Relaxed structures from a DFT study of these cases:
- Al on Zn's site near the interface of amorphous HfO2 on amorphous InGaZn4O7
- Al on Zn's site with added H near the interface of amorphous HfO2 on amorphous InGaZn4O7

They can include metastable forms and reference structures, such as a clean host or a free molecule. Learned potentials proposed many of the starting structures, and made any amorphous part.

A periodic cell (AlGa11HHf40In11O157Zn43, charge +2), relaxed in r2SCAN:
264
Lattice="11 0 0 0 11 0 0 0 26.5684" pbc="T T T"
O 4.423 8.626 0.099
O 10.961 7.118 0.585
O 2.958 6.496 0.65
In 1.508 2.524 0.846
O 6.838 8.979 0.854
O 9.744 9.505 0.912
Zn 0.18 10.801 1.044
Zn 7.33 7.103 1.077
O 6.176 5.548 1.323
Zn 2.845 8.407 1.323
Zn 5.872 1.81 1.44
O 1.329 4.489 1.483
In 8.016 10.552 1.534
O 5.152 10.988 1.544
O 1.861 9.981 1.554
Zn 4.404 5.995 1.912
O 10.854 1.592 2.022
Zn 3.324 0.055 2.236
Zn 10.189 7.95 2.182
O 7.765 1.448 2.32
Zn 5.598 9.19 2.389
O 2.623 1.875 2.522
O 8.868 4.109 2.613
Ga 9.281 2.349 2.74
O 5.393 3.244 2.657
Zn 6.9 4.381 2.699
O 4.328 7.851 2.742
O 8.444 7.206 2.817
Zn 1.538 5.208 3.211
O 7.073 9.946 3.546
Zn 0.954 1.887 3.705
O 3.481 5.513 3.666
O 0.13 6.454 3.731
In 3.725 3.221 3.793
In 9.104 5.614 4.036
O 10.233 9.098 3.969
O 3.966 10.578 4.118
Zn 8.223 8.603 4.315
Zn 5.798 0.183 4.377
Ga 3.765 7.253 4.396
O 9.904 1.913 4.506
O 1.715 3.57 4.475
O 2.211 8.387 4.49
O 7.124 4.921 4.656
Zn 10.078 10.934 4.675
Ga 0.455 7.931 4.795
O 1.117 0.263 4.995
O 5.032 2.031 5.077
Ga 2.661 10.094 5.241
Zn 6.356 3.357 5.434
O 4.973 7.503 5.774
Zn 0.95 4.693 5.928
O 9.932 5.008 5.9
O 7.943 7.515 5.934
Zn 9.519 3.067 6.103
Zn 6.405 6.076 6.124
O 8.899 10.462 6.128
O 6.097 10.755 6.37
Ga 1.118 1.264 6.587
O 2.083 6.104 6.582
O 0.188 7.957 6.64
H 3.888 8.417 6.612
Zn 6.394 8.776 6.587
Zn 4.67 1.155 6.751
O 7.719 2.469 6.762
O 5.249 4.518 6.849
O 2.824 0.488 6.944
O 0.462 2.94 6.914
O 3.061 8.934 6.881
Ga 7.702 0.567 6.958
In 9.342 6.604 7.362
Zn 10.133 9.569 7.36
Zn 3.608 5.286 7.479
Al 1.884 7.614 7.62
O 0.075 0.265 7.71
O 7.548 5.512 7.978
In 6.477 3.659 8.412
O 5.089 1.984 8.46
O 6.322 8.303 8.453
Ga 2.614 10.379 8.52
Zn 0.595 3.919 8.693
O 10.671 5.63 8.704
O 9.353 8.41 8.745
O 7.656 0.301 8.767
O 3.281 6.955 8.757
O 1.415 8.984 8.797
O 2.552 4.159 8.922
Zn 3.32 2.45 9.319
Ga 0.21 0.984 9.407
Zn 5.709 0.517 9.582
O 2.066 0.873 9.594
Zn 4.571 8.282 9.606
O 4.15 10.209 9.59
In 6.737 6.46 9.666
O 10.641 2.642 9.798
In 7.665 9.364 9.878
O 5.263 4.937 10.002
In 10.881 8.962 10.314
O 7.3 3.166 10.391
In 3.208 5.593 10.445
O 10.132 10.918 10.385
Zn 8.197 1.395 10.463
Ga 10.293 5.936 10.464
O 8.451 6.13 10.879
O 6.18 8.046 10.928
O 0.557 7.143 11.02
O 6.848 0.034 11.099
O 4.061 2.115 11.084
Zn 5.548 3.42 11.394
O 8.972 8.91 11.518
In 3.389 0.021 11.566
Zn 8.43 4.281 11.632
O 3.725 7.324 11.585
O 10.458 4.577 11.709
Zn 10.748 2.648 11.771
O 1.586 9.93 11.857
Zn 2.033 8.076 12.131
O 2.381 4.702 12.158
O 9.057 1.633 12.287
Zn 9.47 10.682 12.267
Zn 2.729 2.704 12.444
Zn 8.296 7.422 12.561
Ga 5.166 8.002 12.605
O 4.763 9.811 12.624
O 1.005 1.866 12.96
Zn 6.429 10.82 12.984
Zn 0.566 5.49 13.087
O 5.131 4.03 13.193
O 6.543 7.011 13.402
O 3.697 0.975 13.478
O 8.183 4.12 13.539
O 1.456 7.159 13.709
Zn 1.072 10.901 13.698
O 6.552 1.642 13.819
Zn 3.472 5.002 13.796
Ga 8.284 2.3 13.905
O 9.584 6.675 13.85
O 10.243 9.986 13.879
Zn 6.492 5.091 13.982
Zn 10.771 8.131 14.327
O 7.215 9.575 14.264
O 2.922 3.179 14.437
O 10.932 4.295 14.616
O 4.523 8.15 14.62
Zn 4.086 10.276 14.606
Hf 4.807 2.231 14.718
O 2.205 9.725 14.856
Hf 1.088 2.691 15.017
O 9.373 1.548 15.183
Hf 9.284 5.274 15.336
Hf 2.589 7.72 15.403
Hf 8.781 10.31 15.39
O 3.064 5.755 15.504
Hf 6.536 7.845 15.522
O 1.001 0.84 15.592
O 7.274 5.896 15.605
O 4.766 0.674 16.021
O 5.074 3.777 16.052
O 0.659 7.898 16.125
O 8.49 8.334 16.114
O 8.199 3.75 16.199
O 7.557 0.466 16.523
O 10.289 9.971 16.632
O 1.8 3.313 16.82
Hf 1.345 10.276 16.876
O 5.393 6.585 17
O 5.868 9.115 16.97
O 9.818 6.009 17.113
Hf 8.743 2.075 17.23
Hf 3.361 4.629 17.193
O 2.933 8.78 17.154
Hf 6.606 4.721 17.374
Hf 10.147 8.003 17.488
Hf 5.864 0.072 17.666
O 1.96 0.701 18.087
O 10.241 3.503 18.07
Hf 4.487 7.926 18.183
O 10.171 1.014 18.287
O 7.253 2.878 18.324
O 2.988 6.252 18.357
Hf 0.903 2.297 18.526
O 4.901 4.283 18.516
O 0.412 9.343 18.638
O 7.691 5.822 18.733
O 8.781 8.665 18.917
O 7.507 0.301 18.993
O 4.752 9.881 18.966
O 5.102 1.498 19.204
O 2.328 3.818 19.2
Hf 9.576 5.114 19.185
O 0.246 6.783 19.275
Hf 9.357 10.609 19.574
O 5.632 7.412 19.83
Hf 4.195 3.236 20.101
Hf 1.828 5.677 20.104
Hf 7.212 1.999 20.312
Hf 7.667 7.676 20.278
O 8.649 3.641 20.39
Hf 1.092 8.806 20.407
O 0.628 2.005 20.524
O 2.406 10.331 20.591
Hf 4.37 10.979 20.557
O 2.729 7.564 20.663
O 8.983 1.128 20.846
O 10.943 4.667 20.758
O 8.977 6.396 20.939
O 5.905 3.421 21.114
O 10.875 10.354 21.051
O 3.345 1.681 21.186
O 3.56 4.982 21.213
O 8.348 9.519 21.285
O 6.174 0.525 21.429
Hf 10.006 2.748 21.581
Hf 4.696 7.371 21.672
Hf 1.591 0.751 21.855
O 4.732 9.437 21.874
O 6.726 7.964 22.15
O 10.957 7.972 22.067
O 1.4 5.922 22.336
Hf 10.21 5.894 22.473
O 7.865 2.537 22.678
O 5.737 5.884 22.669
Hf 6.627 10.019 22.678
O 1.707 3.206 22.929
Hf 9.912 9.873 22.862
O 10.838 1.141 22.968
Hf 6.538 4.068 22.975
O 1.589 9.723 23.011
Hf 2.924 4.635 23.146
O 10.298 3.94 23.228
O 8.276 5.482 23.444
O 3.58 7.33 23.372
Hf 1.546 7.701 23.465
O 4.618 3.478 23.635
O 8.291 10.878 23.561
O 2.398 0.982 23.785
O 8.856 8.258 23.789
Hf 7.123 7.077 24.092
O 5.721 0.619 24.248
Hf 0.515 2.478 24.502
O 10.975 6.722 24.508
O 6.078 8.905 24.483
Hf 7.766 1.512 24.63
O 10.767 9.698 24.775
Hf 4.066 1.885 24.862
Zn 9.125 4.153 24.918
O 2.467 5.687 24.851
O 7.168 3.572 24.975
Hf 1.838 10.438 24.996
O 9.54 2.101 25.136
O 5.618 6.127 25.276
O 2.14 8.421 25.3
Hf 3.928 7.164 25.445
O 2.383 2.94 25.563
Hf 9.863 8.094 25.646
O 3.661 0.03 25.782
O 10.973 4.118 25.764
O 8.212 6.978 25.915
Hf 5.568 10.204 26.017
O 0.835 0.895 26.066
O 7.269 0.423 26.316
Zn 5.902 4.4 26.252
O 5.063 2.634 26.424
Hf 1.093 5.65 26.394

A periodic cell (AlGa11HHf40In11O157Zn43, charge +2), relaxed in r2SCAN:
264
Lattice="11 0 0 0 11 0 0 0 26.5684" pbc="T T T"
O 4.445 8.586 0.105
O 2.976 6.467 0.635
O 10.977 7.1 0.571
In 1.463 2.491 0.865
O 6.843 8.991 0.872
O 9.784 9.49 0.899
Zn 7.352 7.105 1.092
Zn 2.875 8.383 1.25
Zn 0.276 10.714 1.171
O 6.187 5.548 1.314
Zn 5.888 1.78 1.442
O 1.331 4.469 1.493
In 8.056 10.542 1.543
O 5.127 10.964 1.549
Zn 4.421 5.999 1.909
O 1.85 9.786 1.994
O 10.854 1.561 2.064
Zn 10.157 7.907 2.176
Zn 3.35 0.048 2.326
O 7.792 1.45 2.308
Zn 5.615 9.168 2.423
O 2.613 1.847 2.527
O 5.392 3.256 2.593
O 8.896 4.141 2.687
Zn 6.924 4.378 2.7
Ga 9.286 2.373 2.775
O 8.419 7.243 2.793
O 4.303 7.854 2.782
Zn 1.488 5.21 3.22
H 2.065 8.957 3.453
O 3.46 5.5 3.63
O 7.06 9.973 3.569
Zn 0.957 1.901 3.74
In 3.732 3.235 3.744
O 0.127 6.516 3.719
O 10.214 9.161 3.949
In 9.048 5.705 4.136
O 3.975 10.57 4.181
Zn 5.798 0.197 4.418
Ga 3.804 7.17 4.433
O 2.15 8.529 4.379
Zn 8.182 8.668 4.414
O 9.907 1.918 4.537
O 1.734 3.581 4.476
O 7.089 4.901 4.644
Zn 10.066 10.963 4.694
Ga 0.359 7.978 4.811
O 1.127 0.296 5.033
O 5.033 2.063 5.033
Ga 2.722 10.248 5.415
Zn 6.355 3.373 5.458
O 8.328 7.221 5.689
O 5.087 7.396 5.689
Zn 1.017 4.73 5.94
O 10.024 4.963 5.91
Zn 9.516 3.076 6.121
Zn 6.543 6.134 6.128
O 8.838 10.42 6.1
O 2.21 6.225 6.424
O 5.947 10.815 6.441
Ga 1.095 1.319 6.608
O 0.284 8.033 6.641
Zn 4.66 1.352 6.768
O 7.71 2.433 6.765
Zn 5.36 8.938 6.819
O 0.479 2.985 6.939
O 5.28 4.511 6.867
O 3.11 9.122 6.896
Ga 7.636 0.509 6.953
O 2.832 0.665 6.973
Zn 10.11 9.582 7.343
Zn 3.665 5.351 7.44
In 9.43 6.567 7.366
Al 2.018 7.728 7.552
O 0.059 0.274 7.702
O 7.571 5.548 7.959
In 6.505 3.679 8.419
O 6.223 8.312 8.434
O 5.103 2.033 8.513
Ga 2.638 10.393 8.479
Zn 0.608 3.909 8.717
O 10.703 5.621 8.733
O 3.312 6.971 8.715
O 9.346 8.398 8.712
O 7.651 0.283 8.764
O 1.458 8.986 8.835
O 2.566 4.192 8.89
Zn 3.307 2.474 9.319
Ga 0.22 0.973 9.41
Zn 5.712 0.533 9.588
O 2.072 0.875 9.593
In 6.727 6.487 9.637
O 4.16 10.237 9.594
Zn 4.537 8.301 9.707
O 10.644 2.63 9.807
In 7.654 9.365 9.847
O 5.272 4.964 10.012
In 10.879 8.947 10.274
O 7.309 3.172 10.394
In 3.205 5.61 10.414
O 10.133 10.905 10.371
Zn 8.202 1.395 10.457
Ga 10.293 5.938 10.481
O 8.446 6.125 10.863
O 6.223 8.055 10.944
O 0.55 7.149 11.043
O 6.856 0.04 11.098
O 4.042 2.145 11.091
Zn 5.542 3.437 11.382
O 3.732 7.376 11.528
O 8.973 8.899 11.487
In 3.379 0.044 11.555
Zn 8.427 4.289 11.634
O 10.46 4.576 11.72
Zn 10.741 2.644 11.774
O 1.59 9.953 11.88
Zn 2.028 8.095 12.123
O 2.399 4.736 12.15
Zn 9.472 10.664 12.245
O 9.061 1.621 12.284
Zn 2.72 2.729 12.44
Zn 8.283 7.423 12.539
Ga 5.17 8.013 12.612
O 4.758 9.819 12.615
O 1.007 1.881 12.964
Zn 6.429 10.82 12.974
Zn 0.582 5.495 13.082
O 5.137 4.027 13.194
O 6.537 7.002 13.403
O 3.697 0.979 13.478
O 8.191 4.116 13.543
O 1.465 7.168 13.703
Zn 1.071 10.901 13.696
O 6.554 1.637 13.819
Zn 3.487 5.007 13.797
O 9.57 6.679 13.847
Ga 8.285 2.294 13.893
O 10.237 9.984 13.869
Zn 6.498 5.085 13.984
Zn 10.768 8.129 14.309
O 7.206 9.567 14.256
O 2.924 3.188 14.434
O 10.942 4.307 14.621
O 4.515 8.144 14.604
Zn 4.081 10.281 14.595
Hf 4.809 2.227 14.709
O 2.206 9.73 14.87
Hf 1.09 2.695 15.012
O 9.367 1.545 15.178
Hf 9.288 5.278 15.336
Hf 2.583 7.72 15.404
Hf 8.774 10.309 15.374
O 3.065 5.756 15.503
Hf 6.531 7.837 15.516
O 0.994 0.843 15.587
O 7.276 5.893 15.608
O 4.766 0.675 16.019
O 5.078 3.775 16.048
O 0.648 7.896 16.114
O 8.482 8.334 16.111
O 8.207 3.753 16.205
O 7.555 0.46 16.518
O 10.279 9.973 16.619
O 1.803 3.31 16.821
Hf 1.337 10.277 16.87
O 5.392 6.576 16.999
O 5.854 9.108 16.954
O 9.82 6.01 17.123
Hf 8.744 2.068 17.222
Hf 3.368 4.618 17.183
O 2.92 8.767 17.164
Hf 6.607 4.711 17.373
Hf 10.132 8.009 17.471
Hf 5.864 0.062 17.657
O 1.959 0.7 18.079
O 10.244 3.499 18.071
Hf 4.481 7.914 18.182
O 10.17 1.011 18.284
O 7.251 2.861 18.32
O 2.989 6.234 18.35
Hf 0.906 2.295 18.523
O 4.903 4.266 18.515
O 0.381 9.353 18.633
O 7.689 5.805 18.739
O 8.771 8.65 18.913
O 7.509 0.283 18.988
O 4.763 9.865 18.961
O 5.103 1.482 19.204
O 2.33 3.8 19.208
Hf 9.572 5.1 19.189
O 0.271 6.802 19.303
Hf 9.364 10.593 19.559
O 5.636 7.4 19.825
Hf 4.2 3.217 20.099
Hf 1.84 5.665 20.099
Hf 7.212 1.975 20.305
Hf 7.666 7.665 20.282
O 8.647 3.62 20.387
Hf 1.086 8.769 20.387
O 0.627 1.99 20.524
O 2.402 10.309 20.545
Hf 4.366 10.957 20.549
O 2.747 7.554 20.639
O 8.983 1.102 20.846
O 10.942 4.654 20.757
O 8.981 6.384 20.941
O 10.88 10.329 21.045
O 5.906 3.392 21.123
O 3.339 1.657 21.183
O 3.58 4.986 21.196
O 8.347 9.499 21.281
O 6.17 0.505 21.428
Hf 10.001 2.723 21.582
Hf 4.697 7.351 21.661
Hf 1.587 0.71 21.826
O 4.718 9.42 21.877
O 10.958 7.96 22.07
O 6.718 7.955 22.154
O 1.409 5.923 22.326
Hf 10.221 5.873 22.469
O 7.877 2.516 22.687
O 5.744 5.858 22.651
Hf 6.598 10.011 22.695
Hf 9.88 9.845 22.833
O 10.849 1.123 22.956
O 1.734 3.242 22.956
Hf 6.548 4.045 22.983
O 1.664 9.693 22.972
Hf 2.966 4.657 23.138
O 10.313 3.913 23.23
O 8.284 5.456 23.443
O 3.573 7.28 23.362
Hf 1.537 7.691 23.468
O 4.627 3.457 23.648
O 8.28 10.85 23.569
O 2.362 0.996 23.778
O 8.853 8.232 23.78
Hf 7.131 7.055 24.085
O 5.722 0.583 24.249
Hf 0.547 2.461 24.483
O 10.978 6.693 24.504
O 6.059 8.87 24.496
Hf 7.785 1.491 24.646
O 10.8 9.64 24.711
Hf 4.065 1.865 24.869
Zn 9.146 4.12 24.919
O 2.479 5.657 24.861
Hf 1.842 10.418 24.946
O 7.195 3.548 24.989
O 9.574 2.053 25.13
O 5.626 6.081 25.255
O 2.161 8.414 25.313
Hf 3.95 7.13 25.427
O 2.374 2.877 25.6
Hf 9.873 8.075 25.64
O 10.987 4.081 25.771
O 3.654 10.984 25.768
O 8.21 6.982 25.912
Hf 5.576 10.183 26.031
O 0.879 0.77 26.156
O 7.271 0.411 26.328
Zn 5.923 4.372 26.272
O 5.087 2.595 26.406
Hf 1.104 5.62 26.401

A periodic cell (AlGa11HHf40In11O157Zn43, charge +2), relaxed in HSE06:
264
Lattice="11 0 0 0 11 0 0 0 26.5684" pbc="T T T"
O 4.429 8.623 0.108
O 2.971 6.497 0.646
O 10.976 7.108 0.566
In 1.514 2.504 0.858
O 6.85 8.983 0.859
O 9.769 9.499 0.909
Zn 7.365 7.095 1.074
Zn 0.226 10.78 1.064
O 6.202 5.539 1.306
Zn 2.875 8.399 1.348
Zn 5.917 1.795 1.405
O 1.35 4.472 1.482
In 8.042 10.54 1.515
O 5.167 10.979 1.55
O 1.877 9.954 1.654
Zn 4.435 6.001 1.897
O 10.902 1.592 2.03
Zn 10.202 7.921 2.178
Zn 3.35 0.06 2.255
O 7.838 1.429 2.294
Zn 5.626 9.18 2.405
O 2.646 1.873 2.522
O 5.427 3.235 2.6
Ga 9.328 2.354 2.747
O 8.912 4.112 2.706
Zn 6.942 4.376 2.691
O 8.469 7.207 2.782
O 4.349 7.838 2.768
Zn 1.535 5.182 3.22
O 3.507 5.473 3.632
O 7.102 9.944 3.573
Zn 1 1.875 3.738
In 3.772 3.221 3.743
O 0.135 6.441 3.75
O 10.283 9.11 4.005
In 9.08 5.666 4.138
O 3.989 10.555 4.144
Zn 8.226 8.573 4.309
Zn 5.816 0.197 4.375
Ga 3.808 7.174 4.41
O 9.971 1.872 4.492
O 1.778 3.55 4.494
O 7.111 4.9 4.639
O 2.242 8.272 4.551
Zn 10.135 10.924 4.702
Ga 0.45 7.898 4.817
O 5.075 2.051 5.023
O 1.24 0.269 5.098
Ga 2.667 9.977 5.185
Zn 6.384 3.37 5.465
O 8.339 7.216 5.707
O 5.082 7.416 5.704
Zn 0.998 4.647 5.938
O 10.022 4.92 5.917
Zn 9.55 3.01 6.091
Zn 6.541 6.116 6.112
O 9.036 10.583 6.252
O 6.057 10.81 6.396
O 2.189 6.096 6.509
Ga 1.211 1.265 6.667
Zn 4.718 1.307 6.746
O 0.298 7.966 6.684
Zn 5.657 8.927 6.721
O 7.744 2.446 6.77
O 5.321 4.517 6.878
O 2.887 9.281 6.944
Ga 7.689 0.551 7.001
O 0.422 2.863 6.957
O 2.914 1.048 7.346
In 9.451 6.523 7.363
Al 2.041 7.663 7.442
Zn 10.166 9.535 7.398
Zn 3.664 5.259 7.473
O 0.488 0.009 7.868
O 7.6 5.538 7.986
In 6.547 3.678 8.42
O 6.314 8.307 8.413
O 5.227 2.025 8.496
Ga 2.587 10.474 8.455
Zn 0.623 3.846 8.714
O 10.675 5.542 8.744
O 3.314 6.991 8.711
O 7.658 0.272 8.798
O 9.372 8.379 8.77
O 2.588 4.139 8.917
O 1.514 8.794 9.031
Zn 3.338 2.363 9.222
Ga 0.275 0.886 9.523
Zn 5.659 0.537 9.645
H 2.041 8.268 9.648
Zn 4.597 8.305 9.607
O 4.128 10.205 9.561
In 6.766 6.465 9.652
O 2.082 0.763 9.85
O 10.683 2.549 9.807
In 7.626 9.371 9.854
O 5.295 4.97 10.003
O 7.319 3.186 10.405
In 3.253 5.552 10.423
In 10.732 8.901 10.437
O 10.089 10.864 10.403
Zn 8.16 1.397 10.468
Ga 10.285 5.883 10.479
O 8.452 6.119 10.892
O 6.164 8.025 10.901
O 4.069 2.114 11.043
O 6.835 0.021 11.115
O 0.506 7.12 11.065
Zn 5.529 3.408 11.371
O 3.684 7.317 11.543
O 8.866 8.898 11.538
In 3.31 10.99 11.558
Zn 8.418 4.277 11.665
O 10.444 4.535 11.722
Zn 10.727 2.61 11.784
O 1.527 9.854 11.911
O 2.388 4.698 12.133
Zn 2.01 8.022 12.21
O 9.028 1.626 12.296
Zn 9.366 10.674 12.289
Zn 2.734 2.692 12.408
Zn 8.254 7.383 12.587
Ga 5.129 7.984 12.583
O 4.706 9.779 12.589
O 1.009 1.847 12.955
Zn 6.35 10.812 12.985
Zn 0.537 5.456 13.111
O 5.117 4.011 13.187
O 3.704 0.949 13.449
O 6.486 6.992 13.399
O 8.162 4.106 13.565
Zn 1.018 10.859 13.709
O 6.53 1.626 13.826
Zn 3.454 4.974 13.794
O 1.419 7.114 13.764
Ga 8.252 2.289 13.915
O 9.555 6.653 13.873
O 10.179 9.959 13.874
Zn 6.467 5.067 14.003
O 7.164 9.566 14.265
O 2.906 3.149 14.421
Zn 10.736 8.112 14.363
O 10.903 4.266 14.635
O 4.475 8.134 14.615
Zn 4.036 10.258 14.607
Hf 4.784 2.212 14.709
O 2.169 9.692 14.881
Hf 1.074 2.664 15.002
O 9.327 1.53 15.19
Hf 9.262 5.258 15.369
Hf 2.562 7.694 15.449
Hf 8.728 10.3 15.391
O 3.044 5.731 15.505
Hf 6.489 7.833 15.521
O 0.968 0.817 15.573
O 7.256 5.89 15.612
O 4.737 0.664 16.017
O 5.054 3.762 16.044
O 8.452 8.328 16.112
O 8.175 3.744 16.219
O 0.631 7.903 16.155
O 7.517 0.462 16.521
O 10.248 9.964 16.612
O 1.777 3.288 16.805
Hf 1.304 10.267 16.879
O 5.374 6.584 16.998
O 5.827 9.108 16.959
O 9.806 6.015 17.144
Hf 8.713 2.057 17.24
Hf 3.339 4.597 17.187
O 2.9 8.767 17.186
Hf 6.579 4.706 17.382
Hf 10.095 8.021 17.487
Hf 5.838 0.066 17.664
O 1.928 0.7 18.067
O 10.218 3.492 18.063
Hf 4.472 7.917 18.194
O 10.15 1.013 18.282
O 7.231 2.871 18.331
O 2.976 6.23 18.334
Hf 0.882 2.294 18.52
O 4.877 4.257 18.507
O 0.324 9.388 18.644
O 7.663 5.794 18.738
O 8.736 8.664 18.913
O 7.505 0.306 18.979
O 4.756 9.864 18.968
O 5.082 1.475 19.2
O 2.32 3.804 19.178
Hf 9.529 5.078 19.197
O 0.304 6.865 19.335
Hf 9.356 10.597 19.571
O 5.634 7.415 19.834
Hf 4.178 3.217 20.101
Hf 1.84 5.677 20.091
Hf 7.199 1.976 20.314
Hf 7.658 7.681 20.297
O 8.638 3.62 20.388
Hf 1.065 8.76 20.377
O 0.621 1.995 20.523
O 2.751 7.561 20.632
O 2.393 10.302 20.555
Hf 4.351 10.959 20.551
O 10.936 4.667 20.73
O 8.976 1.112 20.842
O 8.983 6.392 20.917
O 5.891 3.399 21.107
O 10.873 10.331 21.051
O 3.324 1.655 21.173
O 3.552 4.966 21.188
O 8.348 9.508 21.282
O 6.157 0.507 21.418
Hf 10 2.721 21.582
Hf 4.691 7.385 21.67
Hf 1.577 0.705 21.83
O 4.714 9.438 21.891
O 10.951 7.975 22.071
O 6.713 7.977 22.158
O 1.4 5.936 22.316
Hf 10.224 5.881 22.448
O 5.735 5.881 22.645
O 7.854 2.523 22.665
Hf 6.599 10.032 22.704
Hf 9.887 9.855 22.848
O 10.848 1.148 22.951
O 1.737 3.263 22.985
Hf 6.543 4.069 22.957
O 1.628 9.717 22.989
Hf 2.959 4.683 23.143
O 10.3 3.936 23.203
O 8.276 5.488 23.415
O 3.56 7.273 23.356
Hf 1.532 7.705 23.463
O 4.626 3.486 23.632
O 8.284 10.873 23.56
O 2.379 0.995 23.765
O 8.842 8.266 23.793
Hf 7.124 7.072 24.089
O 5.731 0.594 24.231
Hf 0.543 2.472 24.496
O 10.974 6.715 24.491
O 6.06 8.892 24.49
Hf 7.769 1.514 24.626
O 10.795 9.658 24.735
Hf 4.065 1.887 24.847
O 7.188 3.577 24.949
Zn 9.145 4.143 24.893
O 2.473 5.682 24.869
Hf 1.85 10.44 24.962
O 9.549 2.097 25.109
O 5.613 6.126 25.257
O 2.167 8.429 25.278
Hf 3.926 7.17 25.444
O 2.4 2.9 25.6
Hf 9.873 8.081 25.635
O 3.669 0.024 25.753
O 10.994 4.105 25.752
O 8.222 6.97 25.898
Hf 5.572 10.197 26.027
O 0.847 0.864 26.062
Zn 5.919 4.398 26.237
O 7.27 0.424 26.313
O 5.105 2.61 26.378
Hf 1.107 5.629 26.403
